Relaxed structures: P4/nmm CaHI(001) on Fd-3m Si(100)

1 cell of CaHI(001) on 1 of Si(100), with [010] along [011]; the film is strained by −4.3% and −4.3% in the plane and +6.8% along its normal. The learned potential PET-MAD placed the film on the substrate, for up to three pairs of terminations. DFT then relaxed up to 6 Å on each side of the interface, with the rest of the substrate held and the rest of the film rigid, and the same atoms of each slab alone.

The interface (6 Ca, 8 H, 6 I and 17 Si atoms), relaxed in r2SCAN+rVV10:
37
Lattice="3.8403 0 0 0 3.8403 0 0 0 64" pbc="T T F"
H 1.923 1.659 6.785
H 1.915 3.691 7.935
Si 1.92 2.223 8.159
Si 3.839 1.895 9.45
Si 0 3.818 10.807
Si 1.92 0.002 12.163
Si 1.92 1.92 13.517
Si 0 1.92 14.875
Si 0 0 16.233
Si 1.92 0 17.591
Si 1.92 1.92 18.948
Si 0 1.92 20.306
Si 0 0 21.664
Si 1.92 0 23.022
Si 1.92 1.92 24.379
Si 0.003 1.92 25.757
Si 3.821 0 27.131
Si 1.901 3.839 28.509
Si 2.329 1.919 29.77
I 0.83 0 32.608
Ca 2.746 1.921 34.257
H 2.75 0.001 35.534
H 0.828 1.921 35.536
Ca 0.829 0.001 36.803
I 2.75 1.921 38.459
I 0.829 0.001 41.92
Ca 2.75 1.92 43.596
H 2.749 0 44.867
H 0.831 1.919 44.867
Ca 0.83 0 46.138
I 2.75 1.921 47.81
I 0.829 0.001 51.271
Ca 2.75 1.92 52.947
H 2.748 0.001 54.209
H 0.829 1.92 54.21
Ca 0.827 0.002 55.478
I 2.749 1.922 57.142

The strained slab of P4/nmm CaHI(001) alone (6 Ca, 6 H and 6 I atoms), relaxed in r2SCAN+rVV10:
18
Lattice="3.8403 0 0 0 3.8403 0 0 0 38.4" pbc="T T F"
I 0.825 0.003 6.933
Ca 2.745 1.921 8.598
H 0.822 1.921 9.863
H 2.745 3.839 9.865
Ca 0.823 0 11.126
I 2.745 1.92 12.784
I 0.825 0 16.245
Ca 2.745 1.92 17.922
H 0.827 1.918 19.192
H 2.745 3.84 19.192
Ca 0.825 0 20.463
I 2.745 1.92 22.135
I 0.825 0 25.596
Ca 2.745 1.92 27.272
H 2.743 0.001 28.534
H 0.824 1.919 28.535
Ca 0.823 0.001 29.803
I 2.744 1.921 31.467
